Crystal record: HfNb2Te6 (C2/m)

This crystal was derived from HfTa2Te6 (C2/m; itself a constructed crystal) by replacing Ta by Nb.

Method
We optimised the atoms and lattice with plane-wave r2SCAN+D3(BJ) in VASP, keeping the symmetry. For comparison we relaxed it with rev-vdW-DF2 (VASP).

Computing times, on virtual CPUs of a shared AMD EPYC server
Method | k-points | One run
r2SCAN+D3(BJ) (VASP) | 9×9×4 | not given
r2SCAN+D3(BJ) (GPAW) | 9×9×4 | 10 min on 8 CPUs
rev-vdW-DF2 (VASP) | 9×9×4 | not given
One run is the wall time to compute the 9-atom cell from scratch, at fixed geometry with those k-points, plus any analysis of its bands, orbitals and charges, which differs between methods.

The density of states is a broadened average over interpolated bands, and can be 20% or more from the value at the Fermi level itself.

Structure
The crystal is monoclinic (C2/m). Its primitive cell in fractional coordinates:
a, b, c = 3.759, 7.687, 9.472 Å; α, β, γ = 109.31°, 90°, 104.15°
Te 0.971 0.942 0.6853
Te 0.029 0.058 0.3147
Te 0.684 0.368 0.6485
Te 0.316 0.632 0.3515
Te 0.6478 0.2956 0.0348
Te 0.3522 0.7044 0.9652
Hf 0 0 0
Nb 0.6785 0.3571 0.3556
Nb 0.3215 0.6429 0.6444

Properties
Property | Method and value
Formation energy (eV/atom) | r2SCAN+D3(BJ) gives −0.650, rev-vdW-DF2 gives −0.548
Volume per atom (Å³) | r2SCAN+D3(BJ) gives 27.71, rev-vdW-DF2 gives 27.27
Density of states within 0.4 eV of E_F (states/eV per atom) | r2SCAN+D3(BJ) gives 0.53, rev-vdW-DF2 gives 0.57

It has no band gap in r2SCAN+D3(BJ), and the states at the Fermi level are mainly Nb d and Te p.